Relaxed point defects in BiSc3S6 (P21/m)

Each is one defect in a periodic cell, named by the atoms that it adds and removes. Nearby atoms may have rearranged, and its site needn't be the most stable one. Unless it was free, the lattice is the bulk crystal's, which may come from another functional.

Mo in place of one Sc atom (Bi6MoS36Sc17, charge +3), relaxed in r2SCAN:
60
Lattice="-10.748 0 -0.0023 3.6584 0 -10.2491 0 -11.4401 0" pbc="T T T"
Sc -3.495 -4.781 -10.199
Sc -3.631 -8.613 -10.117
Sc -3.631 -0.937 -10.11
S 2.315 -4.769 -9.987
S 2.184 -8.595 -9.918
S 2.179 -0.939 -9.922
S -2.345 -6.705 -9.057
S -2.35 -2.845 -9.057
S -2.358 -10.492 -9.033
Bi -7.322 -6.609 -8.373
Bi -7.324 -2.914 -8.399
Bi -7.343 -10.475 -8.254
S -4.937 -4.769 -7.956
S -4.969 -8.585 -7.868
S -4.971 -0.95 -7.859
S 0.603 -10.483 -7.73
S 0.633 -6.675 -7.713
S 0.636 -2.848 -7.713
Sc -3.581 -10.488 -6.79
Sc -3.55 -6.672 -6.788
Sc -3.554 -2.862 -6.787
Sc 0.411 -8.583 -6.018
S -7.718 -4.772 -6.017
Sc 0.428 -4.762 -6.022
Sc 0.41 -0.938 -6.017
S -7.731 -8.707 -5.934
S -7.732 -0.816 -5.923
S -2.179 -8.602 -5.674
S -2.146 -4.767 -5.7
S -2.18 -0.932 -5.672
S -5.078 -10.485 -4.541
S -4.92 -6.645 -4.542
S -4.923 -2.883 -4.541
Sc -7.478 -6.679 -4.331
Sc -7.482 -2.874 -4.343
S 0.752 -10.483 -4.241
S 0.715 -6.701 -4.243
S 0.716 -2.826 -4.248
Mo -7.505 -10.501 -4.107
Sc -3.572 -8.533 -3.466
Sc -3.488 -4.766 -3.464
Sc -3.577 -0.993 -3.467
S -7.529 -8.8 -2.647
S -7.585 -4.765 -2.565
S -7.526 -0.731 -2.635
S -2.209 -10.484 -2.352
S -2.161 -6.719 -2.32
S -2.165 -2.808 -2.321
Bi 0.501 -4.778 -2.067
Bi -0.019 -8.577 -1.902
Bi -0.035 -0.981 -1.907
S -4.826 -8.565 -1.208
S -4.701 -4.757 -1.162
S -4.826 -0.945 -1.202
S -9.304 -10.489 -0.376
S -9.27 -6.751 -0.402
S -9.275 -2.779 -0.408
Sc -3.625 -10.47 -0.036
Sc -3.574 -6.68 -0.013
Sc -3.578 -2.825 -0.012

Mo in place of one Sc atom (Bi6MoS36Sc17, charge +1, atomic moments summing to 1.8 μB), relaxed in r2SCAN:
60
Lattice="-10.748 0 -0.0023 3.6584 0 -10.2491 0 -11.4401 0" pbc="T T T"
Mo 0.212 -10.479 -10.243
Sc -3.544 -8.621 -10.22
Sc -3.543 -4.788 -10.214
Sc -3.537 -0.936 -10.22
S 2.177 -8.643 -9.953
S 2.182 -0.891 -9.953
S 2.219 -4.766 -9.945
S -2.203 -10.493 -9.106
S -2.352 -6.704 -9.1
S -2.36 -2.858 -9.106
Bi -7.259 -10.473 -8.286
Bi -7.466 -6.637 -8.262
Bi -7.482 -2.865 -8.268
S -4.894 -8.635 -7.923
S -4.945 -4.777 -7.925
S -4.894 -0.908 -7.925
S 0.612 -10.483 -7.785
S 0.561 -6.662 -7.731
S 0.553 -2.864 -7.732
Sc -3.506 -10.492 -6.78
Sc -3.582 -6.674 -6.807
Sc -3.588 -2.87 -6.806
S -7.74 -8.583 -6.002
Sc 0.42 -8.564 -6.022
S -7.759 -4.769 -6.011
Sc 0.395 -4.766 -5.995
S -7.744 -0.952 -6.002
Sc 0.419 -0.959 -6.02
S -2.15 -8.57 -5.699
S -2.176 -4.77 -5.727
S -2.153 -0.976 -5.699
S -4.911 -10.488 -4.557
S -4.932 -6.675 -4.539
S -4.93 -2.862 -4.536
S 0.644 -10.485 -4.301
S 0.655 -6.679 -4.272
S 0.656 -2.853 -4.273
Sc -7.505 -10.488 -4.25
Sc -7.509 -6.686 -4.245
Sc -7.507 -2.857 -4.248
Sc -3.527 -8.569 -3.476
Sc -3.515 -4.772 -3.456
Sc -3.526 -0.967 -3.475
S -7.657 -8.577 -2.538
S -7.681 -4.769 -2.532
S -7.653 -0.961 -2.54
S -2.162 -6.689 -2.342
S -2.163 -2.85 -2.341
S -2.196 -10.487 -2.249
Bi 0.294 -8.557 -1.964
Bi 0.307 -0.975 -1.969
Bi 0.327 -4.771 -1.946
S -4.743 -4.767 -1.18
S -4.702 -8.701 -1.14
S -4.7 -0.829 -1.138
S -9.292 -10.485 -0.326
S -9.361 -6.699 -0.304
S -9.359 -2.836 -0.306
Sc -3.547 -6.698 -0.055
Sc -3.551 -2.829 -0.06

Mo in place of one Sc atom (Bi6MoS36Sc17, charge -1, atomic moments summing to 1.9 μB), loosely relaxed in r2SCAN:
60
Lattice="-10.748 0 -0.0023 3.6584 0 -10.2491 0 -11.4401 0" pbc="T T T"
Sc -3.564 -8.601 -10.216
Sc -3.526 -4.773 -10.216
Sc -3.562 -0.95 -10.215
S 2.203 -8.566 -9.941
S 2.256 -4.766 -9.945
S 2.202 -0.963 -9.936
S -2.355 -10.491 -9.072
S -2.336 -6.688 -9.079
S -2.331 -2.856 -9.078
Bi -7.453 -10.496 -8.273
Bi -7.454 -6.673 -8.265
Bi -7.425 -2.899 -8.264
S -4.946 -8.572 -7.908
S -4.923 -4.764 -7.922
S -4.94 -0.962 -7.911
S 0.555 -10.48 -7.718
S 0.577 -6.671 -7.716
S 0.587 -2.858 -7.718
Sc -3.616 -10.487 -6.794
Sc -3.571 -6.68 -6.804
Sc -3.566 -2.855 -6.802
S -7.76 -8.622 -5.989
Sc 0.424 -8.589 -5.996
S -7.747 -4.772 -6.003
Sc 0.442 -4.753 -6.003
S -7.757 -0.905 -6.013
Sc 0.42 -0.933 -6.001
S -2.176 -8.601 -5.705
S -2.153 -4.77 -5.719
S -2.176 -0.934 -5.709
S -4.924 -2.858 -4.551
S -4.975 -10.486 -4.53
S -4.927 -6.665 -4.549
Mo -7.549 -10.523 -4.252
S 0.668 -6.677 -4.256
S 0.664 -2.841 -4.256
S 0.705 -10.493 -4.229
Sc -7.499 -6.755 -4.244
Sc -7.502 -2.743 -4.247
Sc -3.536 -8.581 -3.46
Sc -3.497 -4.764 -3.456
Sc -3.537 -0.946 -3.459
S -7.688 -8.662 -2.559
S -7.639 -4.761 -2.548
S -7.698 -0.881 -2.545
S -2.153 -10.482 -2.358
S -2.169 -6.678 -2.355
S -2.165 -2.848 -2.349
Bi 0.335 -8.585 -1.968
Bi 0.446 -4.768 -1.986
Bi 0.298 -0.948 -1.955
S -4.764 -8.578 -1.182
S -4.732 -4.759 -1.177
S -4.761 -0.938 -1.18
S -9.348 -10.483 -0.294
S -9.289 -6.688 -0.321
S -9.292 -2.843 -0.32
Sc -3.537 -10.475 -0.053
Sc -3.528 -6.679 -0.06
Sc -3.527 -2.835 -0.054

Mo in place of one Sc atom (Bi6MoS36Sc17, atomic moments summing to 2.6 μB), loosely relaxed in r2SCAN:
60
Lattice="-10.748 0 -0.0023 3.6584 0 -10.2491 0 -11.4401 0" pbc="T T T"
Sc -3.563 -8.603 -10.217
Sc -3.522 -4.775 -10.2
Sc -3.563 -0.947 -10.219
S 2.217 -8.579 -9.938
S 2.265 -4.768 -9.947
S 2.219 -0.957 -9.936
S -2.361 -10.491 -9.071
S -2.343 -6.693 -9.075
S -2.34 -2.851 -9.076
Bi -7.411 -10.485 -8.276
Bi -7.396 -6.662 -8.306
Bi -7.385 -2.88 -8.307
S -4.951 -8.573 -7.911
S -4.93 -4.767 -7.92
S -4.949 -0.961 -7.91
S 0.564 -10.485 -7.711
S 0.589 -6.674 -7.718
S 0.594 -2.855 -7.718
Sc -3.612 -10.486 -6.794
Sc -3.569 -6.68 -6.796
Sc -3.567 -2.855 -6.796
S -7.759 -8.616 -5.966
Sc 0.41 -8.578 -6.008
S -7.743 -4.769 -5.996
Sc 0.427 -4.762 -6.016
S -7.758 -0.919 -5.968
Sc 0.41 -0.949 -6.007
S -2.18 -8.601 -5.7
S -2.158 -4.768 -5.719
S -2.181 -0.932 -5.701
S -4.968 -10.486 -4.522
S -4.928 -6.664 -4.543
S -4.928 -2.862 -4.545
Sc -7.5 -6.705 -4.252
S 0.66 -6.67 -4.264
S 0.659 -2.861 -4.266
Sc -7.501 -2.833 -4.255
Mo -7.535 -10.491 -4.249
S 0.708 -10.485 -4.241
Sc -3.539 -8.576 -3.452
Sc -3.5 -4.763 -3.454
Sc -3.54 -0.953 -3.451
S -7.689 -8.631 -2.572
S -7.69 -0.908 -2.573
S -7.647 -4.767 -2.535
S -2.155 -10.483 -2.352
S -2.161 -6.676 -2.344
S -2.16 -2.849 -2.342
Bi 0.289 -8.587 -1.974
Bi 0.39 -4.769 -1.991
Bi 0.282 -0.951 -1.969
S -4.761 -8.574 -1.173
S -4.729 -4.757 -1.168
S -4.76 -0.938 -1.172
S -9.337 -10.487 -0.307
S -9.294 -6.688 -0.329
S -9.294 -2.841 -0.33
Sc -3.547 -10.473 -0.044
Sc -3.534 -6.675 -0.049
Sc -3.534 -2.832 -0.048

Mo in place of one Sc atom (Bi6MoS36Sc17, charge +2, atomic moments summing to 0.9 μB), relaxed in r2SCAN:
60
Lattice="-10.748 0 -0.0023 3.6584 0 -10.2491 0 -11.4401 0" pbc="T T T"
Sc -3.617 -8.615 -10.185
Sc -3.498 -4.778 -10.195
Sc -3.617 -0.928 -10.189
S 2.301 -4.762 -9.964
S 2.183 -8.58 -9.914
S 2.175 -0.944 -9.913
S -2.369 -10.489 -9.062
S -2.348 -6.708 -9.071
S -2.354 -2.834 -9.075
Bi -7.352 -6.614 -8.326
Bi -7.345 -2.905 -8.346
Bi -7.341 -10.47 -8.236
S -4.968 -8.583 -7.889
S -4.936 -4.764 -7.946
S -4.968 -0.945 -7.885
S 0.589 -10.478 -7.717
S 0.617 -6.668 -7.711
S 0.618 -2.846 -7.707
Sc -3.59 -10.482 -6.805
Sc -3.553 -6.675 -6.796
Sc -3.554 -2.85 -6.796
Sc 0.417 -8.572 -6.013
S -7.722 -4.766 -5.997
Sc 0.438 -4.757 -6.002
Sc 0.417 -0.938 -6.01
S -7.734 -8.661 -5.929
S -7.734 -0.858 -5.925
S -2.18 -8.602 -5.684
S -2.15 -4.764 -5.713
S -2.182 -0.924 -5.682
S -5.072 -10.477 -4.545
S -4.919 -6.642 -4.547
S -4.918 -2.88 -4.546
Sc -7.487 -6.698 -4.277
Sc -7.486 -2.838 -4.285
S 0.741 -10.477 -4.247
S 0.698 -6.689 -4.241
S 0.698 -2.831 -4.244
Mo -7.542 -10.493 -4.133
Sc -3.571 -8.535 -3.467
Sc -3.486 -4.764 -3.468
Sc -3.579 -0.98 -3.469
S -7.552 -8.741 -2.612
S -7.545 -0.79 -2.614
S -7.6 -4.763 -2.539
S -2.198 -10.48 -2.353
S -2.158 -6.708 -2.329
S -2.16 -2.809 -2.329
Bi 0.479 -4.773 -2.04
Bi 0.028 -8.574 -1.867
Bi -0.002 -0.967 -1.877
S -4.796 -8.562 -1.198
S -4.701 -4.754 -1.167
S -4.794 -0.941 -1.192
S -9.289 -6.731 -0.37
S -9.296 -2.787 -0.379
S -9.361 -10.484 -0.336
Sc -3.606 -10.467 -0.029
Sc -3.559 -6.675 -0.023
Sc -3.562 -2.826 -0.017

Mo in place of one Sc atom (Bi6MoS36Sc17, charge -3), loosely relaxed in r2SCAN:
60
Lattice="-10.748 0 -0.0023 3.6584 0 -10.2491 0 -11.4401 0" pbc="T T T"
S 2.135 -8.389 -10.165
Sc -3.561 -4.781 -10.203
S 2.154 -1.135 -10.179
Sc -3.57 -8.615 -10.135
Sc -3.563 -0.953 -10.124
S 2.262 -4.767 -9.896
S -2.339 -6.688 -9.074
S -2.347 -2.882 -9.071
S -2.534 -10.498 -8.965
Bi 2.953 -10.509 -8.628
Bi -7.325 -6.75 -8.286
Bi -7.339 -2.78 -8.263
S -4.959 -8.522 -7.859
S -4.912 -4.775 -7.89
S -4.958 -1.022 -7.855
S 0.355 -10.492 -7.762
S 0.599 -6.677 -7.718
S 0.6 -2.846 -7.72
Sc -3.553 -6.702 -6.761
Sc -3.635 -10.488 -6.743
Sc -3.56 -2.838 -6.75
Sc 0.409 -8.6 -6.064
Sc 0.402 -0.921 -6.056
S -7.749 -8.575 -5.966
S -7.727 -4.757 -5.973
Sc 0.445 -4.762 -6.014
S -7.759 -0.964 -5.953
S -2.162 -8.596 -5.677
S -2.15 -4.767 -5.701
S -2.167 -0.942 -5.669
S -4.917 -6.714 -4.511
S -4.92 -2.82 -4.504
S -4.884 -10.488 -4.424
Sc -7.434 -10.48 -4.264
S 0.74 -10.484 -4.284
S 0.668 -6.667 -4.285
S 0.661 -2.867 -4.271
Sc -7.495 -6.682 -4.244
Sc -7.505 -2.849 -4.23
Sc -3.577 -4.764 -3.455
Sc -3.475 -8.631 -3.273
Sc -3.474 -0.898 -3.271
S -7.568 -8.572 -2.517
S -7.692 -4.77 -2.528
S -7.544 -0.945 -2.509
S -1.899 -10.486 -2.402
S -2.164 -6.614 -2.381
S -2.167 -2.922 -2.378
Bi 0.367 -8.566 -2.068
Bi 0.396 -0.945 -2.072
Bi 0.229 -4.759 -1.882
S -4.756 -4.762 -1.163
S -4.629 -8.791 -1.022
S -4.624 -0.741 -0.997
S -9.383 -10.48 -0.355
S -9.294 -6.682 -0.305
S -9.296 -2.853 -0.311
Mo -2.856 -10.489 -0.183
Sc -3.55 -6.735 -0.063
Sc -3.54 -2.792 -0.064

Mo in place of one Sc atom (Bi6MoS36Sc17, charge -2, atomic moments summing to 0.9 μB), loosely relaxed in r2SCAN:
60
Lattice="-10.748 0 -0.0023 3.6584 0 -10.2491 0 -11.4401 0" pbc="T T T"
Sc -3.54 -4.786 -10.212
Sc -3.563 -8.617 -10.134
S 2.163 -8.395 -10.121
S 2.172 -1.142 -10.12
Sc -3.55 -0.95 -10.122
S 2.267 -4.77 -9.9
S -2.323 -6.698 -9.082
S -2.333 -2.879 -9.078
S -2.512 -10.495 -8.968
Bi 3.006 -10.501 -8.551
Bi -7.315 -6.718 -8.277
Bi -7.332 -2.811 -8.249
S -4.956 -8.522 -7.87
S -4.901 -4.776 -7.901
S -4.957 -1.022 -7.868
S 0.4 -10.494 -7.76
S 0.606 -6.674 -7.715
S 0.605 -2.859 -7.711
Sc -3.649 -10.489 -6.754
Sc -3.541 -6.693 -6.784
Sc -3.551 -2.843 -6.765
S -7.742 -8.571 -5.963
Sc 0.425 -8.585 -6.05
S -7.724 -4.762 -5.966
Sc 0.445 -4.769 -6.011
S -7.753 -0.966 -5.951
Sc 0.412 -0.939 -6.042
S -2.16 -8.6 -5.693
S -2.144 -4.767 -5.706
S -2.166 -0.939 -5.686
S -4.92 -6.695 -4.529
S -4.922 -2.827 -4.518
S -4.896 -10.487 -4.446
Sc -7.451 -10.479 -4.264
S 0.724 -10.485 -4.283
S 0.668 -6.672 -4.272
S 0.66 -2.864 -4.262
Sc -7.499 -6.679 -4.234
Sc -7.506 -2.856 -4.229
Sc -3.557 -4.761 -3.458
Sc -3.494 -8.578 -3.364
Sc -3.486 -0.931 -3.334
S -7.573 -8.579 -2.509
S -7.684 -4.767 -2.527
S -7.563 -0.943 -2.498
S -1.956 -10.473 -2.424
S -2.158 -6.623 -2.39
S -2.163 -2.908 -2.381
Bi 0.381 -8.563 -2.044
Bi 0.418 -0.969 -2.041
Bi 0.234 -4.764 -1.891
S -4.742 -4.767 -1.167
S -4.592 -8.786 -1.062
S -4.594 -0.753 -1.03
S -9.378 -10.481 -0.336
S -9.293 -6.677 -0.306
S -9.296 -2.864 -0.306
Mo -2.852 -10.484 -0.124
Sc -3.531 -6.736 -0.065
Sc -3.532 -2.798 -0.057

Mo in place of one Sc atom (Bi6MoS36Sc17, charge +3), loosely relaxed in HSE06:
60
Lattice="-10.748 0 -0.0023 3.6584 0 -10.2491 0 -11.4401 0" pbc="T T T"
Sc -3.489 -4.782 -10.198
Sc -3.656 -8.618 -10.079
Sc -3.653 -0.936 -10.069
S 2.342 -4.767 -9.994
S 2.175 -8.594 -9.9
S 2.173 -0.94 -9.903
S -2.346 -6.706 -9.06
S -2.351 -2.847 -9.058
S -2.362 -10.492 -9.024
Bi -7.332 -6.605 -8.389
Bi -7.328 -2.915 -8.414
Bi -7.353 -10.468 -8.217
S -4.931 -4.77 -7.976
S -4.961 -8.587 -7.86
S -4.963 -0.95 -7.852
S 0.619 -10.484 -7.741
S 0.652 -6.674 -7.723
S 0.657 -2.848 -7.72
Sc -3.578 -10.488 -6.773
Sc -3.549 -6.674 -6.788
Sc -3.553 -2.862 -6.785
Sc 0.43 -8.587 -6.02
S -7.716 -4.768 -6.046
Sc 0.43 -4.763 -6.03
Sc 0.428 -0.936 -6.017
S -7.731 -8.707 -5.945
S -7.729 -0.808 -5.933
S -2.176 -8.597 -5.667
S -2.15 -4.768 -5.698
S -2.177 -0.94 -5.666
S -5.074 -10.487 -4.547
S -4.912 -6.64 -4.539
S -4.914 -2.889 -4.534
Sc -7.479 -6.67 -4.373
Sc -7.483 -2.873 -4.384
S 0.775 -10.484 -4.254
S 0.728 -6.69 -4.255
S 0.728 -2.839 -4.259
Mo -7.515 -10.504 -4.07
Sc -3.587 -8.547 -3.469
Sc -3.482 -4.769 -3.462
Sc -3.59 -0.979 -3.469
S -7.507 -8.803 -2.678
S -7.507 -0.726 -2.653
S -7.575 -4.762 -2.583
S -2.222 -10.482 -2.324
S -2.17 -6.732 -2.305
S -2.173 -2.797 -2.305
Bi 0.555 -4.782 -2.1
Bi -0.062 -8.582 -1.868
Bi -0.078 -0.976 -1.876
S -4.845 -8.566 -1.205
S -4.695 -4.755 -1.156
S -4.842 -0.948 -1.198
S -9.313 -10.485 -0.372
S -9.276 -6.763 -0.419
S -9.279 -2.768 -0.426
Sc -3.652 -10.472 -0.036
Sc -3.584 -6.688 -0.015
Sc -3.585 -2.818 -0.009

Mo in place of one Sc atom (Bi6MoS36Sc17, charge +2, atomic moments summing to 1 μB), relaxed in HSE06:
60
Lattice="-10.748 0 -0.0023 3.6584 0 -10.2491 0 -11.4401 0" pbc="T T T"
Sc -3.627 -8.617 -10.175
Sc -3.497 -4.779 -10.186
Sc -3.624 -0.93 -10.177
S 2.322 -4.761 -9.962
S 2.193 -8.583 -9.9
S 2.19 -0.942 -9.898
S -2.371 -10.49 -9.068
S -2.35 -6.71 -9.076
S -2.354 -2.833 -9.079
Bi -7.366 -6.603 -8.328
Bi -7.358 -2.915 -8.345
Bi -7.335 -10.471 -8.225
S -4.937 -4.764 -7.958
S -4.969 -8.585 -7.902
S -4.971 -0.944 -7.899
S 0.615 -10.479 -7.726
S 0.638 -6.674 -7.718
S 0.64 -2.843 -7.715
Sc -3.597 -10.483 -6.811
Sc -3.561 -6.678 -6.799
Sc -3.561 -2.846 -6.799
Sc 0.429 -8.577 -6.01
S -7.718 -4.767 -6
Sc 0.444 -4.758 -6.006
Sc 0.431 -0.938 -6.009
S -7.729 -8.677 -5.919
S -7.727 -0.841 -5.915
S -2.185 -8.605 -5.686
S -2.155 -4.763 -5.721
S -2.185 -0.921 -5.686
S -5.082 -10.478 -4.555
S -4.916 -6.639 -4.544
S -4.916 -2.882 -4.543
S 0.76 -10.478 -4.254
Sc -7.488 -6.703 -4.284
Sc -7.49 -2.829 -4.294
S 0.704 -6.682 -4.246
S 0.704 -2.838 -4.249
Mo -7.555 -10.488 -4.122
Sc -3.582 -8.543 -3.469
Sc -3.48 -4.764 -3.469
Sc -3.587 -0.972 -3.471
S -7.544 -8.765 -2.62
S -7.543 -0.766 -2.621
S -7.603 -4.761 -2.541
S -2.204 -10.479 -2.336
S -2.161 -6.715 -2.316
S -2.164 -2.802 -2.315
Bi 0.508 -4.773 -2.052
Bi -0.015 -0.973 -1.857
Bi 0.009 -8.572 -1.846
S -4.8 -8.563 -1.192
S -4.699 -4.751 -1.165
S -4.798 -0.941 -1.188
S -9.306 -6.735 -0.374
S -9.311 -2.783 -0.383
S -9.382 -10.484 -0.335
Sc -3.613 -10.468 -0.033
Sc -3.56 -6.675 -0.027
Sc -3.563 -2.821 -0.021

Mo in place of one Sc atom (Bi6MoS36Sc17, charge +1, atomic moments summing to 1.8 μB), relaxed in HSE06:
60
Lattice="-10.748 0 -0.0023 3.6584 0 -10.2491 0 -11.4401 0" pbc="T T T"
Sc -3.614 -8.621 -10.191
Sc -3.515 -4.782 -10.191
Sc -3.559 -0.956 -10.206
S 2.304 -4.769 -9.957
S 2.168 -8.578 -9.886
S 2.254 -0.948 -9.946
S -2.363 -10.493 -9.068
S -2.354 -6.713 -9.079
S -2.341 -2.857 -9.077
Bi -7.41 -2.863 -8.363
Bi -7.384 -10.544 -8.254
Bi -7.348 -6.597 -8.307
S -4.953 -8.584 -7.911
S -4.934 -4.781 -7.949
S -4.958 -0.95 -7.924
S 0.601 -10.476 -7.718
S 0.629 -6.677 -7.715
S 0.622 -2.848 -7.723
Sc -3.61 -10.49 -6.798
Sc -3.567 -6.686 -6.798
Sc -3.572 -2.857 -6.807
S -7.753 -8.634 -5.955
Sc 0.412 -8.569 -6
S -7.729 -4.765 -5.998
Sc 0.436 -4.768 -6.014
Sc 0.429 -0.937 -6.018
S -7.736 -0.845 -5.934
S -2.187 -8.608 -5.682
S -2.161 -4.766 -5.724
S -2.179 -0.937 -5.704
S -5.033 -10.528 -4.528
S -4.919 -6.647 -4.545
S -4.919 -2.87 -4.547
S 0.74 -10.49 -4.251
Sc -7.495 -6.693 -4.29
S 0.687 -6.671 -4.25
S 0.691 -2.851 -4.272
Sc -7.49 -2.815 -4.271
Mo -7.555 -10.391 -4.195
Sc -3.602 -8.58 -3.464
Sc -3.487 -4.741 -3.456
Sc -3.533 -0.986 -3.453
S -7.536 -8.714 -2.632
S -7.672 -0.859 -2.574
S -7.628 -4.766 -2.545
S -2.19 -10.46 -2.335
S -2.178 -6.72 -2.312
S -2.158 -2.851 -2.33
Bi 0.469 -4.787 -2.042
Bi 0.382 -0.948 -1.974
Bi -0.069 -8.589 -1.849
S -4.794 -8.575 -1.173
S -4.72 -4.764 -1.163
S -4.758 -0.945 -1.171
S -9.324 -6.735 -0.379
S -9.367 -10.451 -0.334
S -9.28 -2.835 -0.344
Sc -3.527 -2.835 -0.053
Sc -3.583 -10.478 -0.034
Sc -3.573 -6.682 -0.021

Mo in place of one Sc atom (Bi6MoS36Sc17, atomic moments summing to 2.6 μB), relaxed in HSE06:
60
Lattice="-10.748 0 -0.0023 3.6584 0 -10.2491 0 -11.4401 0" pbc="T T T"
Sc -3.564 -8.605 -10.213
Sc -3.532 -4.777 -10.195
Sc -3.563 -0.948 -10.215
S 2.237 -8.579 -9.934
S 2.28 -4.769 -9.939
S 2.238 -0.957 -9.932
S -2.36 -10.492 -9.071
S -2.346 -6.693 -9.082
S -2.344 -2.852 -9.083
Bi -7.433 -10.486 -8.277
Bi -7.413 -6.666 -8.31
Bi -7.403 -2.874 -8.311
S -4.951 -8.578 -7.929
S -4.936 -4.766 -7.936
S -4.949 -0.958 -7.93
S 0.583 -10.484 -7.716
S 0.604 -6.677 -7.72
S 0.609 -2.851 -7.72
Sc -3.621 -10.487 -6.789
Sc -3.581 -6.678 -6.804
Sc -3.579 -2.855 -6.804
S -7.756 -8.629 -5.963
Sc 0.42 -8.578 -6.002
S -7.743 -4.77 -5.988
Sc 0.43 -4.762 -6.01
S -7.754 -0.907 -5.964
Sc 0.421 -0.948 -6.002
S -2.179 -8.595 -5.712
S -2.167 -4.768 -5.723
S -2.178 -0.938 -5.712
S -4.984 -10.485 -4.508
S -4.924 -6.666 -4.538
S -4.924 -2.862 -4.54
Mo -7.546 -10.491 -4.26
Sc -7.503 -6.71 -4.255
S 0.664 -6.67 -4.263
S 0.663 -2.859 -4.264
Sc -7.505 -2.829 -4.259
S 0.717 -10.484 -4.237
Sc -3.533 -8.58 -3.45
Sc -3.534 -0.948 -3.45
Sc -3.499 -4.763 -3.445
S -7.699 -8.647 -2.571
S -7.702 -0.893 -2.572
S -7.664 -4.768 -2.536
S -2.154 -10.483 -2.336
S -2.161 -6.676 -2.327
S -2.16 -2.848 -2.326
Bi 0.318 -8.588 -1.968
Bi 0.394 -4.769 -1.987
Bi 0.311 -0.948 -1.964
S -4.758 -8.575 -1.17
S -4.735 -4.757 -1.162
S -4.758 -0.937 -1.169
S -9.352 -10.486 -0.313
S -9.313 -6.687 -0.332
S -9.313 -2.84 -0.334
Sc -3.543 -10.472 -0.051
Sc -3.533 -6.672 -0.055
Sc -3.533 -2.833 -0.053

Mo in place of one Sc atom (Bi6MoS36Sc17, charge -1, atomic moments summing to 1.9 μB), relaxed in HSE06:
60
Lattice="-10.748 0 -0.0023 3.6584 0 -10.2491 0 -11.4401 0" pbc="T T T"
Sc -3.563 -8.602 -10.216
Sc -3.534 -4.773 -10.211
Sc -3.562 -0.95 -10.213
S 2.217 -8.568 -9.934
S 2.263 -4.767 -9.935
S 2.219 -0.967 -9.93
S -2.354 -10.49 -9.075
S -2.34 -6.686 -9.089
S -2.335 -2.857 -9.09
Bi -7.48 -10.504 -8.26
Bi -7.478 -6.687 -8.257
Bi -7.452 -2.892 -8.259
S -4.942 -8.575 -7.927
S -4.925 -4.763 -7.934
S -4.94 -0.959 -7.929
S 0.566 -10.48 -7.721
S 0.581 -6.674 -7.714
S 0.591 -2.855 -7.716
Sc -3.623 -10.487 -6.792
Sc -3.581 -6.678 -6.814
Sc -3.576 -2.856 -6.812
S -7.761 -8.621 -5.999
Sc 0.438 -8.592 -5.984
S -7.745 -4.768 -5.981
Sc 0.447 -4.756 -5.993
S -7.754 -0.904 -6.028
Sc 0.438 -0.931 -5.992
S -2.172 -8.595 -5.718
S -2.158 -4.768 -5.724
S -2.171 -0.939 -5.719
S -4.922 -2.855 -4.551
S -4.981 -10.487 -4.52
S -4.923 -6.669 -4.548
Mo -7.557 -10.52 -4.275
S 0.669 -6.677 -4.257
S 0.666 -2.84 -4.26
Sc -7.507 -2.722 -4.254
S 0.715 -10.491 -4.228
Sc -7.505 -6.777 -4.246
Sc -3.53 -8.587 -3.458
Sc -3.532 -0.942 -3.457
Sc -3.498 -4.763 -3.449
S -7.697 -8.678 -2.555
S -7.657 -4.756 -2.557
S -7.706 -0.868 -2.539
S -2.155 -10.483 -2.344
S -2.172 -6.675 -2.342
S -2.17 -2.848 -2.338
Bi 0.372 -8.588 -1.962
Bi 0.447 -4.766 -1.975
Bi 0.347 -0.943 -1.952
S -4.759 -8.578 -1.177
S -4.739 -4.759 -1.172
S -4.758 -0.94 -1.174
S -9.359 -10.483 -0.294
S -9.306 -6.682 -0.32
S -9.308 -2.847 -0.315
Sc -3.532 -10.475 -0.062
Sc -3.524 -6.674 -0.069
Sc -3.523 -2.84 -0.064
